Relaxed structures from a DFT study of interstitial H in amorphous In-Ga oxide (In:Ga = 3:1)

They can include metastable forms and reference structures, such as a clean host or a free molecule. Learned potentials proposed many of the starting structures, and made any amorphous part.

A periodic cell (Ga18HIn54O108, charge +1), relaxed in HSE06:
181
Lattice="13.3577 0 0 0 13.3577 0 0 0 13.3577" pbc="T T T"
In 4.242 0.673 0.018
O 8.74 2.127 0.012
Ga 11.64 10.365 0.001
O 2.252 13.298 0.027
In 1.018 8.7 0.07
In 8.249 6.693 0.177
O 0.115 10.539 0.198
In 13.292 4.699 0.265
O 11.608 8.568 0.448
O 11.623 5.953 0.585
O 8.231 8.703 0.558
O 2.771 10.152 0.662
O 6.339 6.109 0.817
Ga 11.508 13.228 0.847
O 11.747 3.125 0.913
O 10.658 11.578 0.933
O 3.605 2.494 1.062
In 10.155 4.482 1.146
Ga 4.328 9.276 1.237
O 13.244 0.008 1.336
In 1.385 11.816 1.314
In 1.337 1.616 1.397
In 6.523 11.93 1.544
O 6.573 3.013 1.561
O 1.345 4.553 1.726
O 4.894 13.149 1.726
O 1.171 7.687 1.806
In 2.666 6.144 1.875
In 8.289 1.889 1.995
O 9.4 6.281 2.06
O 10.447 0.597 2.204
In 11.414 7.248 2.247
O 4.081 7.708 2.156
O 5.473 10.273 2.216
Ga 4.902 3.119 2.284
Ga 8.336 9.05 2.298
O 7.77 0.005 2.492
O 9.527 3.33 2.826
O 4.386 4.839 2.778
In 5.733 6.554 2.793
O 8.008 10.777 2.759
O 2.23 0.361 2.888
In 11.441 2.279 2.94
In 9.682 12.074 2.897
O 0.14 2.328 3.154
O 9.844 8.539 3.248
O 0.885 10.844 3.181
O 12.107 5.435 3.423
O 7.127 8.072 3.398
In 1.094 8.777 3.481
In 4.188 0.256 3.634
In 0.577 4.349 3.675
O 11.195 11 3.75
O 4.933 2.183 3.906
O 12.497 8.132 3.92
O 1.952 5.953 4.004
In 6.258 10.255 4.147
In 8.803 6.858 4.169
Ga 7.332 0.119 4.342
Ga 12.884 11.449 4.284
O 7.635 5.2 4.385
O 5.809 12.456 4.417
In 1.245 1.044 4.628
O 7.549 1.93 4.617
O 12.866 13.22 4.579
O 2.06 3.137 4.847
In 3.475 4.807 4.756
O 8.822 12.566 4.819
O 10.798 2.317 4.945
O 4.899 6.582 4.88
O 4.343 9.982 4.877
In 10.931 9.305 4.952
In 8.989 3.528 5.057
In 12.356 6.409 5.268
O 1.961 8.659 5.259
O 3.047 13.329 5.546
Ga 6.053 2.599 5.583
O 10.462 7.273 5.574
In 3.896 8.142 5.809
O 7.485 10.158 5.799
O 12.742 10.34 5.843
In 11.678 0.821 6.024
O 4.907 4.015 5.99
O 13.117 4.577 5.995
In 6.398 5.643 6.16
In 3.753 11.394 6.153
Ga 8.792 11.499 6.308
O 10.105 4.753 6.408
O 7.831 7.197 6.399
O 0.316 1.458 6.565
O 7.413 3.757 6.647
O 10.014 10.138 6.63
O 5.634 1.233 6.746
In 1.348 3.323 6.835
In 0.868 9.283 6.904
O 10.531 12.743 6.887
Ga 7.178 8.846 7.048
O 2.459 5.137 7.098
O 13.315 7.304 7.058
O 5.359 8.785 7.208
In 11.712 3.98 7.433
In 9.521 6.457 7.408
O 2.212 10.773 7.4
In 3.653 0.781 7.484
Ga 1.571 6.563 7.746
O 2.768 7.932 7.693
In 11.55 11.063 7.742
O 4.73 12.308 7.695
O 7.868 12.327 7.716
O 10.921 2.108 7.793
O 2.997 2.625 7.919
O 5.312 6.066 7.948
Ga 6.71 0.414 8
In 4.221 4.315 8.079
O 13.179 12.359 8.062
O 8.136 1.565 8.362
In 9.569 0.126 8.607
O 0.068 3.122 8.566
H 11.073 1.944 8.744
O 7.847 8.936 8.737
O 12.882 9.632 8.715
Ga 1.421 11.74 8.714
In 0.019 0.955 8.824
In 7.687 3.554 8.808
O 10.312 7.729 8.771
In 4.581 7.863 8.932
O 2.235 0.039 8.975
O 5.646 3.292 9.095
O 11.789 5.286 9.112
In 12.31 7.487 9.159
O 8.81 5.314 9.267
O 10.023 11.44 9.36
O 0.907 6.492 9.482
O 11.397 0.382 9.642
In 5.016 11.591 9.585
O 5.92 0.286 9.713
Ga 8.519 10.41 9.656
O 4.362 9.688 9.913
In 0.343 4.487 10.058
In 8.805 7.524 10.287
O 6.927 11.117 10.362
O 1.169 11.239 10.481
O 4.182 6.778 10.639
Ga 13.047 10.141 10.604
O 0.444 1.172 10.835
In 5.452 2.181 10.776
In 10.415 4.772 10.75
O 10.545 2.738 10.903
O 7.659 2.814 10.929
O 2.197 4.529 10.909
O 9.049 0.069 11.014
Ga 10.884 12.648 11.031
O 12.493 8.44 11.06
In 2.166 0.077 11.209
O 8.861 9.417 11.184
In 2.207 6.606 11.354
O 3.888 12.093 11.353
O 10.353 6.673 11.549
In 7.095 12.855 11.516
O 3.54 1.745 11.591
Ga 9.138 1.847 11.609
O 11.685 11.062 11.572
O 12.454 4.282 11.68
O 7.179 7.223 11.687
O 2.02 8.664 11.66
In 3.488 10.068 11.782
In 12.428 2.171 12.075
O 5.267 4.047 12.129
In 5.257 6.264 12.337
In 7.089 9.495 12.296
O 11.293 0.469 12.496
O 6.102 1.027 12.483
Ga 11.888 7.251 12.462
In 3.049 3.63 12.596
O 0.387 6.644 12.62
O 8.816 4.8 12.92
O 5.075 9.063 12.871
In 7.112 3.524 12.959
O 7.115 11.476 13.044
O 0.97 2.794 13.098
O 3.267 5.793 13.18

A periodic cell (Ga18HIn54O108, charge -1), relaxed in r2SCAN:
181
Lattice="13.3577 0 0 0 13.3577 0 0 0 13.3577" pbc="T T T"
O 2.075 0.083 0.002
O 8.681 2.159 0.027
In 13.22 4.619 0.097
In 8.317 6.753 0.092
Ga 11.736 10.369 0.107
In 1.009 8.695 0.156
O 11.611 5.961 0.497
O 11.76 8.546 0.463
O 8.316 8.765 0.536
O 0.188 10.576 0.456
O 2.819 9.969 0.629
O 6.403 6.141 0.793
Ga 11.414 13.183 0.874
O 3.59 2.48 1.029
O 11.719 3.239 1.038
O 10.674 11.474 1.088
In 1.206 1.795 1.155
In 10.114 4.529 1.193
Ga 4.369 9.133 1.271
O 13.101 0.049 1.479
In 1.312 11.991 1.512
O 6.521 3.038 1.574
In 6.483 11.899 1.603
O 1.266 4.42 1.663
O 4.797 13.066 1.689
O 1.147 7.596 1.84
In 2.653 6.042 1.869
In 8.218 1.861 2.017
O 9.395 6.338 2.068
O 10.322 0.595 2.206
O 4.151 7.567 2.184
O 5.472 10.2 2.217
Ga 4.844 3.061 2.306
In 11.44 7.235 2.252
Ga 8.393 9.034 2.3
O 7.692 13.335 2.574
O 2.18 0.288 2.806
O 9.434 3.348 2.84
O 4.348 4.789 2.788
O 8.009 10.754 2.801
In 11.423 2.255 2.892
In 5.851 6.393 2.876
In 9.647 12.071 3.003
O 0.151 2.294 3.086
O 9.871 8.542 3.301
O 0.911 10.81 3.303
O 12.057 5.453 3.399
O 7.14 8.109 3.416
In 1.101 8.713 3.515
In 4.139 0.201 3.604
In 0.528 4.321 3.648
O 4.903 2.117 3.908
O 11.147 11.035 3.945
O 1.919 5.919 3.962
O 12.491 8.13 3.972
In 6.306 10.127 4.163
O 7.382 5.328 4.265
In 8.77 6.871 4.267
Ga 7.248 0.103 4.428
Ga 12.894 11.39 4.394
O 5.754 12.375 4.433
In 1.243 1.05 4.565
O 7.509 1.937 4.551
O 12.877 13.179 4.567
O 2.076 3.115 4.806
In 3.449 4.812 4.824
O 10.754 2.232 4.863
O 4.854 6.557 4.947
O 4.361 9.931 4.868
In 8.967 3.486 4.988
O 8.758 12.59 4.961
In 10.931 9.264 5.059
In 12.315 6.362 5.296
O 1.956 8.595 5.294
Ga 6.043 2.629 5.584
O 10.426 7.239 5.643
O 3.089 13.353 5.552
O 7.569 10.11 5.824
In 11.619 0.742 5.946
O 13.097 4.497 5.89
In 3.881 8.128 5.851
O 12.768 10.311 5.956
O 4.866 3.975 6.056
In 3.912 11.43 6.132
O 10.114 4.674 6.268
In 6.285 5.626 6.297
Ga 8.882 11.478 6.433
O 0.332 1.483 6.479
O 7.826 7.107 6.509
O 7.423 3.77 6.573
O 5.783 1.165 6.679
In 1.365 3.324 6.807
O 10.069 10.095 6.771
In 0.955 9.269 6.985
O 10.531 12.686 7
O 2.461 5.153 7.059
O 13.293 7.282 7.052
Ga 7.221 8.808 7.085
O 5.374 8.794 7.224
O 2.292 10.84 7.344
In 11.695 3.834 7.377
In 3.815 0.849 7.453
In 9.594 6.283 7.536
O 5.037 12.295 7.618
O 2.696 7.935 7.749
O 11.2 1.851 7.763
Ga 1.512 6.505 7.796
In 11.637 11.031 7.867
Ga 6.748 0.203 8.006
O 2.93 2.579 8.008
O 7.955 12.081 7.979
O 13.267 12.451 8.049
O 5.172 6.093 8.094
O 8.144 1.47 8.239
O 0.107 3.29 8.55
In 3.983 4.407 8.495
In 13.085 1.102 8.618
In 9.813 0.389 8.733
O 11.413 5.401 8.747
O 10.292 7.856 8.712
Ga 1.512 11.817 8.684
In 7.635 3.455 8.75
O 7.803 9.063 8.782
O 13.075 9.653 8.793
O 5.579 3.211 8.988
In 4.523 7.997 8.961
In 12.286 7.408 9.116
O 2.823 13.108 9.073
O 8.732 5.171 9.218
O 0.83 6.44 9.499
Ga 8.342 10.706 9.525
O 10.125 11.508 9.464
In 4.739 11.777 9.623
O 5.893 0.306 9.704
O 4.066 9.853 9.88
O 11.551 0.347 10.004
In 8.934 7.847 10.296
In 0.937 3.598 10.447
O 2.757 4.593 10.41
O 6.684 11.094 10.417
O 0.644 1.435 10.505
O 1.2 11.457 10.49
In 10.45 4.764 10.591
In 5.458 2.176 10.747
Ga 0.01 9.97 10.724
O 10.301 2.689 10.792
O 4.056 7.139 10.773
O 8.883 0.065 10.885
O 7.539 2.814 10.919
O 12.366 8.372 10.995
O 8.88 9.761 11.129
Ga 10.807 12.328 11.072
In 2.149 0.075 11.165
In 2.07 6.652 11.212
O 12.44 4.105 11.431
O 3.547 1.781 11.541
O 10.294 6.668 11.516
O 1.628 8.946 11.524
In 6.969 12.837 11.538
Ga 8.947 1.783 11.621
In 12.056 1.831 11.647
O 7.244 7.409 11.637
O 11.906 10.941 11.679
O 3.937 12.152 11.652
In 3.431 10.062 11.855
O 5.341 4.251 12.056
In 7.117 9.587 12.264
In 5.238 6.593 12.414
Ga 11.885 7.238 12.411
O 10.923 0.205 12.53
O 6.068 1.058 12.525
O 1.359 3.3 12.629
In 3.354 3.803 12.569
O 0.426 6.617 12.579
O 8.821 4.823 12.921
O 5.098 8.926 12.865
In 7.089 3.636 12.993
H 13.094 1.671 13.084
O 3.234 5.932 13.122
O 7.143 11.509 13.108
In 4.171 0.608 13.318

A periodic cell (Ga18HIn54O108, charge -1), relaxed in HSE06:
181
Lattice="13.3577 0 0 0 13.3577 0 0 0 13.3577" pbc="T T T"
O 2.091 0.077 0.001
O 8.659 2.139 0.001
In 13.211 4.617 0.1
Ga 11.757 10.361 0.102
In 8.252 6.752 0.163
In 1.037 8.709 0.154
O 11.611 5.969 0.508
O 11.768 8.542 0.458
O 0.205 10.577 0.456
O 8.317 8.761 0.561
O 2.848 9.956 0.599
O 6.343 6.209 0.829
Ga 11.42 13.176 0.851
O 3.611 2.492 1.036
In 1.19 1.776 1.116
O 11.709 3.275 1.077
O 10.708 11.467 1.091
In 10.116 4.555 1.238
Ga 4.389 9.14 1.268
O 13.112 0.06 1.443
In 1.302 12.002 1.515
O 6.528 3.035 1.564
In 6.488 11.913 1.6
O 1.248 4.503 1.66
O 4.814 13.085 1.685
O 1.176 7.641 1.845
In 2.653 6.07 1.88
In 8.23 1.874 1.986
O 9.405 6.349 2.113
O 10.35 0.587 2.192
O 4.142 7.591 2.202
O 5.473 10.222 2.225
Ga 4.86 3.08 2.312
In 11.438 7.243 2.254
Ga 8.389 9.058 2.32
O 7.716 -0.001 2.548
O 2.19 0.273 2.814
O 4.345 4.798 2.8
O 8.016 10.783 2.793
In 11.437 2.243 2.885
O 9.428 3.332 2.862
In 5.824 6.426 2.912
O 0.171 2.306 3.048
In 9.668 12.075 2.993
O 9.866 8.555 3.31
O 0.896 10.816 3.289
O 12.076 5.471 3.407
O 7.137 8.148 3.432
In 1.082 8.732 3.521
In 4.151 0.21 3.597
In 0.535 4.335 3.628
O 4.916 2.116 3.902
O 11.149 11.038 3.945
O 1.923 5.914 3.973
O 12.484 8.131 3.97
In 6.308 10.162 4.17
O 7.321 5.4 4.255
In 8.754 6.882 4.266
Ga 7.275 0.103 4.396
Ga 12.891 11.397 4.389
O 5.775 12.398 4.399
In 1.246 1.067 4.544
O 7.513 1.924 4.588
O 12.894 13.183 4.567
O 10.774 2.196 4.848
O 2.06 3.124 4.806
In 3.444 4.811 4.822
O 4.388 9.96 4.914
O 8.765 12.573 4.943
In 8.996 3.422 5.018
O 4.818 6.569 4.97
In 10.932 9.264 5.049
In 12.306 6.358 5.295
O 1.966 8.648 5.28
O 3.1 0 5.547
Ga 6.04 2.625 5.595
O 10.418 7.229 5.63
O 7.558 10.104 5.838
O 13.095 4.503 5.896
In 3.879 8.153 5.853
O 12.769 10.315 5.945
In 11.646 0.734 5.952
O 4.867 3.982 6.036
In 3.862 11.442 6.147
O 10.118 4.647 6.263
In 6.269 5.633 6.289
Ga 8.868 11.471 6.423
O 0.342 1.483 6.467
O 7.823 7.09 6.532
O 7.418 3.777 6.559
O 5.766 1.182 6.717
O 10.082 10.109 6.749
In 1.364 3.32 6.807
O 13.297 7.288 7.034
In 0.941 9.268 6.972
O 10.537 12.697 6.997
O 2.446 5.14 7.085
Ga 7.223 8.795 7.098
O 5.384 8.744 7.242
O 2.26 10.84 7.347
In 11.713 3.824 7.363
In 3.807 0.839 7.459
In 9.589 6.257 7.524
O 5.009 12.287 7.619
O 2.698 7.935 7.722
O 11.21 1.853 7.752
Ga 1.509 6.513 7.787
In 11.634 11.04 7.848
Ga 6.749 0.214 8.014
O 2.941 2.578 7.986
O 7.958 12.1 7.964
O 13.25 12.463 8.049
O 5.158 6.065 8.103
O 8.147 1.479 8.251
In 3.972 4.392 8.496
In 13.08 1.103 8.617
O 0.12 3.261 8.559
In 9.807 0.382 8.716
In 7.615 3.454 8.743
O 11.453 5.394 8.712
O 10.283 7.803 8.723
Ga 1.492 11.825 8.682
O 7.837 9.062 8.78
O 13.055 9.657 8.774
O 5.572 3.226 9.019
In 4.502 7.966 8.959
In 12.286 7.413 9.107
O 2.802 13.112 9.061
O 8.776 5.11 9.185
O 0.841 6.495 9.487
Ga 8.346 10.696 9.53
O 10.121 11.506 9.461
In 4.751 11.755 9.616
O 5.884 0.297 9.699
O 4.099 9.829 9.881
O 11.532 0.356 9.99
In 8.961 7.842 10.327
O 2.72 4.574 10.443
O 6.698 11.102 10.408
O 0.642 1.397 10.512
In 0.95 3.531 10.47
In 10.515 4.754 10.53
O 1.184 11.451 10.474
In 5.449 2.154 10.745
Ga 0.012 9.959 10.712
O 10.303 2.71 10.82
O 4.04 7.121 10.777
O 8.864 0.082 10.866
O 7.518 2.823 10.921
O 12.373 8.364 10.983
O 8.876 9.751 11.136
Ga 10.825 12.314 11.054
In 2.166 0.052 11.162
In 2.054 6.639 11.212
O 12.479 4.086 11.423
O 3.546 1.782 11.548
O 10.344 6.621 11.475
O 1.632 8.947 11.528
In 6.976 12.827 11.534
Ga 8.93 1.793 11.593
In 12.034 1.81 11.63
O 3.918 12.126 11.613
O 7.272 7.402 11.662
O 11.914 10.928 11.672
In 3.449 10.041 11.843
O 5.33 4.263 12.096
In 7.134 9.573 12.283
In 5.218 6.584 12.422
Ga 11.898 7.229 12.408
O 10.917 0.168 12.509
O 6.05 1.031 12.503
In 3.343 3.804 12.595
O 0.427 6.611 12.578
O 1.357 3.237 12.704
O 5.117 8.921 12.862
In 7.084 3.62 12.982
O 8.771 4.84 13.031
H 13.003 1.68 13.086
O 3.225 5.926 13.131
O 7.116 11.499 13.104
In 4.169 0.635 13.334

A periodic cell (Ga18HIn54O108, charge -1), relaxed in r2SCAN:
181
Lattice="13.3577 0 0 0 13.3577 0 0 0 13.3577" pbc="T T T"
O 2.159 0.021 0.028
In 13.24 4.528 0.064
Ga 11.695 10.377 0.089
In 8.195 6.805 0.167
In 0.916 8.704 0.176
O 0.141 10.615 0.412
O 11.642 5.905 0.51
O 11.784 8.542 0.461
O 8.289 8.827 0.542
O 2.744 10.056 0.684
O 11.79 3.106 0.902
In 10.084 4.44 0.883
O 6.236 6.383 0.871
Ga 11.492 13.279 0.859
O 10.69 11.583 1.017
O 3.637 2.461 1.095
O 13.219 0.152 1.325
In 1.341 1.776 1.284
Ga 4.305 9.199 1.297
In 1.359 11.946 1.472
O 6.549 2.958 1.605
In 6.509 11.908 1.638
O 1.268 4.449 1.68
O 4.843 13.096 1.731
O 1.058 7.57 1.829
In 2.616 6.065 1.877
In 8.323 1.866 1.976
O 9.421 6.293 2.016
O 10.402 0.64 2.203
In 11.445 7.14 2.248
O 5.491 10.197 2.228
O 3.991 7.676 2.274
Ga 8.386 9.057 2.308
Ga 4.895 3.072 2.361
O 7.772 13.353 2.549
O 9.494 3.41 2.717
O 2.214 0.285 2.833
O 4.365 4.807 2.804
O 8.033 10.775 2.82
In 11.447 2.386 2.862
In 5.732 6.526 2.901
In 9.694 12.097 2.965
O 0.171 2.3 3.131
O 9.872 8.524 3.268
O 0.897 10.784 3.264
O 12.058 5.362 3.436
O 7.144 8.109 3.437
In 1.08 8.675 3.519
In 4.18 0.215 3.649
In 0.564 4.325 3.679
O 11.163 10.992 3.877
O 4.908 2.144 3.971
O 1.941 5.93 3.993
O 12.475 8.058 3.977
In 8.798 6.829 4.17
In 6.322 10.161 4.182
O 7.482 5.258 4.338
Ga 7.321 0.132 4.404
Ga 12.894 11.366 4.371
O 5.825 12.406 4.417
O 12.861 13.159 4.522
In 1.247 1.015 4.575
O 7.533 1.959 4.572
O 10.715 2.265 4.808
O 2.103 3.109 4.821
In 3.471 4.8 4.836
In 8.961 3.563 4.944
O 4.377 9.949 4.87
O 8.816 12.597 4.943
O 4.884 6.566 4.959
In 10.925 9.239 5.028
In 12.248 6.298 5.326
O 1.968 8.634 5.283
Ga 6.067 2.63 5.627
O 10.384 7.228 5.626
O 3.105 13.327 5.574
O 7.566 10.123 5.844
In 11.572 0.749 5.859
In 3.884 8.14 5.851
O 12.765 10.289 5.929
O 13.095 4.476 5.957
O 4.877 3.987 6.099
In 3.903 11.4 6.175
O 10.143 4.678 6.306
In 6.318 5.624 6.321
Ga 8.896 11.48 6.424
O 0.358 1.433 6.452
O 7.432 3.758 6.608
O 7.798 7.122 6.553
O 5.759 1.173 6.716
O 10.078 10.084 6.742
In 1.361 3.294 6.806
O 13.27 7.26 7.042
In 0.933 9.247 6.977
O 10.55 12.68 6.978
O 2.456 5.125 7.069
Ga 7.204 8.821 7.106
O 5.351 8.827 7.245
O 2.305 10.784 7.375
In 3.8 0.833 7.48
In 11.689 3.825 7.459
In 9.554 6.294 7.542
O 5.036 12.288 7.64
O 11.236 1.817 7.687
O 2.686 7.914 7.722
Ga 1.497 6.49 7.772
In 11.629 11.015 7.859
Ga 6.737 0.177 8.007
O 7.949 12.071 7.964
O 13.309 12.372 8.037
O 2.908 2.563 8.072
O 5.156 6.114 8.092
O 8.13 1.437 8.247
In 13.114 1.017 8.543
In 3.999 4.409 8.457
O 0.122 3.184 8.551
In 9.844 0.431 8.697
O 10.279 7.83 8.744
Ga 1.534 11.752 8.722
In 7.646 3.428 8.754
O 11.398 5.367 8.844
O 7.8 9.077 8.798
O 13.06 9.624 8.796
O 5.577 3.224 8.982
In 4.489 7.995 8.971
In 12.277 7.373 9.126
O 2.814 13.077 9.097
O 8.685 5.179 9.215
O 10.116 11.499 9.434
O 0.838 6.439 9.475
Ga 8.342 10.72 9.528
In 4.75 11.753 9.644
O 5.894 0.305 9.722
O 11.583 0.275 9.913
O 4.034 9.842 9.897
In 8.913 7.885 10.342
O 10.228 2.557 10.399
In 1.094 3.393 10.39
O 6.682 11.121 10.421
O 0.624 1.308 10.533
O 2.763 4.538 10.497
O 1.216 11.387 10.526
In 10.328 4.755 10.613
In 5.387 2.177 10.712
Ga 13.328 9.936 10.728
O 4.003 7.105 10.77
O 7.507 2.769 10.891
O 8.961 0.01 10.982
O 12.347 8.335 11.006
Ga 10.801 12.339 11.045
In 2.158 0.002 11.215
In 2.022 6.611 11.219
O 8.846 9.803 11.155
In 12.008 1.885 11.421
O 12.649 3.876 11.355
Ga 8.98 1.815 11.528
In 6.988 12.868 11.543
O 3.514 1.758 11.553
O 10.179 6.722 11.617
O 1.596 8.901 11.575
O 7.155 7.47 11.655
O 11.849 10.921 11.65
O 3.958 12.134 11.661
In 3.37 10.064 11.869
O 5.262 4.213 12.096
H 10.521 4.132 12.292
In 7.053 9.612 12.266
In 5.184 6.578 12.409
Ga 11.831 7.203 12.424
O 11.185 0.316 12.47
O 6.074 1.117 12.524
O 0.371 6.514 12.535
In 3.284 3.749 12.657
O 1.311 2.976 12.832
O 4.999 8.973 12.886
In 6.974 3.446 12.973
O 8.438 4.87 13.031
O 3.179 5.884 13.143
O 7.079 11.539 13.111
In 4.208 0.592 13.342
O 8.76 2.159 13.315

A periodic cell (Ga18HIn54O108, charge -1), relaxed in HSE06:
181
Lattice="13.3577 0 0 0 13.3577 0 0 0 13.3577" pbc="T T T"
In 4.199 0.634 0.011
O 2.183 13.329 0.032
In 13.221 4.498 0.081
In 8.212 6.817 0.11
In 0.893 8.676 0.144
Ga 11.677 10.355 0.071
O 0.121 10.575 0.384
O 11.645 5.902 0.523
O 11.76 8.529 0.461
O 8.279 8.821 0.541
O 2.731 10.098 0.669
O 6.246 6.441 0.84
O 11.745 3.132 0.94
In 10.082 4.471 0.949
Ga 11.5 13.236 0.858
O 10.682 11.555 1.012
O 3.668 2.474 1.116
O 13.228 0.07 1.335
In 1.32 1.672 1.3
Ga 4.292 9.258 1.275
In 1.374 11.875 1.425
O 6.575 2.943 1.605
In 6.507 11.922 1.634
O 1.238 4.56 1.672
O 4.851 13.112 1.733
O 1.061 7.64 1.842
In 8.347 1.86 1.945
In 2.587 6.128 1.872
O 9.452 6.316 2.027
O 10.427 0.609 2.201
In 11.471 7.146 2.25
O 5.487 10.218 2.237
O 3.963 7.736 2.251
Ga 8.379 9.05 2.304
Ga 4.93 3.09 2.362
O 7.793 0 2.527
O 9.493 3.38 2.735
O 2.224 0.307 2.846
O 4.407 4.832 2.789
In 5.674 6.622 2.832
O 8.027 10.773 2.804
In 11.437 2.36 2.868
In 9.699 12.075 2.957
O 0.165 2.307 3.111
O 9.867 8.54 3.273
O 0.893 10.804 3.253
O 7.151 8.086 3.424
O 12.086 5.383 3.458
In 1.067 8.719 3.533
In 4.191 0.235 3.646
In 0.573 4.336 3.643
O 11.171 10.987 3.866
O 4.929 2.156 3.973
O 1.958 5.931 3.982
O 12.478 8.065 3.975
In 8.838 6.821 4.126
In 6.328 10.2 4.185
Ga 7.349 0.129 4.377
O 7.628 5.218 4.423
Ga 12.89 11.382 4.362
O 5.843 12.429 4.385
O 12.868 13.169 4.545
In 1.243 1.029 4.564
O 7.553 1.939 4.622
O 10.722 2.251 4.812
O 2.086 3.137 4.801
In 3.486 4.8 4.77
O 4.913 6.576 4.918
O 4.409 9.951 4.904
O 8.82 12.568 4.918
In 8.986 3.544 4.989
In 10.931 9.237 5.019
In 12.269 6.303 5.334
O 1.994 8.656 5.273
Ga 6.085 2.606 5.642
O 10.402 7.209 5.614
O 3.112 13.307 5.556
In 3.908 8.13 5.846
O 7.559 10.121 5.842
In 11.597 0.767 5.878
O 12.774 10.287 5.908
O 4.893 4.004 6.044
O 13.079 4.491 6.005
In 6.386 5.643 6.25
In 3.849 11.38 6.181
O 10.138 4.642 6.388
Ga 8.885 11.482 6.416
O 0.382 1.436 6.451
O 7.4 3.741 6.641
O 7.818 7.139 6.581
O 10.093 10.107 6.713
O 5.738 1.187 6.764
In 1.351 3.302 6.789
O 2.453 5.121 7.039
O 13.292 7.26 7.04
In 0.923 9.234 6.96
O 10.545 12.705 6.97
Ga 7.203 8.828 7.115
O 5.358 8.799 7.26
O 2.263 10.777 7.377
In 3.777 0.784 7.471
In 11.709 3.842 7.521
In 9.546 6.29 7.542
O 4.986 12.271 7.634
O 11.27 1.829 7.702
O 2.71 7.9 7.69
Ga 1.521 6.487 7.771
In 11.621 11.028 7.842
O 7.928 12.087 7.941
Ga 6.738 0.203 8.034
O 2.955 2.567 7.977
O 5.184 6.109 8.003
O 13.282 12.383 8.033
In 4.134 4.337 8.145
O 8.143 1.441 8.288
In 13.125 1.016 8.554
O 0.164 3.163 8.566
In 9.863 0.444 8.685
Ga 1.498 11.748 8.721
In 7.643 3.425 8.774
O 10.29 7.784 8.758
O 7.843 9.109 8.785
O 13.036 9.627 8.779
O 11.435 5.353 8.922
O 5.586 3.257 9.035
In 4.479 7.953 8.962
In 12.295 7.357 9.127
O 2.76 13.087 9.074
O 8.699 5.154 9.209
O 10.105 11.518 9.414
O 0.867 6.469 9.466
Ga 8.329 10.755 9.521
In 4.749 11.728 9.627
O 5.862 0.316 9.719
O 11.572 0.277 9.916
O 4.057 9.81 9.88
In 8.936 7.947 10.346
O 10.221 2.554 10.424
In 1.081 3.348 10.424
O 6.674 11.146 10.403
O 0.621 1.279 10.546
O 1.186 11.374 10.514
In 10.285 4.771 10.624
In 5.349 2.194 10.736
O 2.636 4.534 10.75
Ga 13.305 9.928 10.713
O 4 7.074 10.761
O 7.485 2.771 10.905
O 12.344 8.314 11.002
Ga 10.786 12.334 11.038
O 8.943 13.355 11.001
In 2.013 6.577 11.239
O 8.824 9.845 11.158
In 2.171 13.343 11.213
In 11.986 1.86 11.423
O 12.671 3.81 11.414
Ga 8.956 1.805 11.514
In 6.964 12.87 11.538
O 3.492 1.745 11.573
O 7.156 7.495 11.637
O 1.599 8.893 11.571
O 11.817 10.899 11.634
O 3.925 12.098 11.599
O 10.12 6.77 11.666
In 3.361 10.047 11.833
O 5.242 4.19 12.152
H 10.528 4.214 12.278
In 7.045 9.617 12.273
In 5.17 6.563 12.401
Ga 11.811 7.194 12.433
O 11.207 0.285 12.473
O 6.045 1.101 12.509
O 0.358 6.526 12.551
In 3.238 3.764 12.726
O 4.984 9.01 12.876
O 1.29 2.905 12.965
In 6.976 3.444 12.977
O 8.434 4.858 13.116
O 7.027 11.539 13.102
O 3.203 5.919 13.19
O 8.738 2.134 13.296
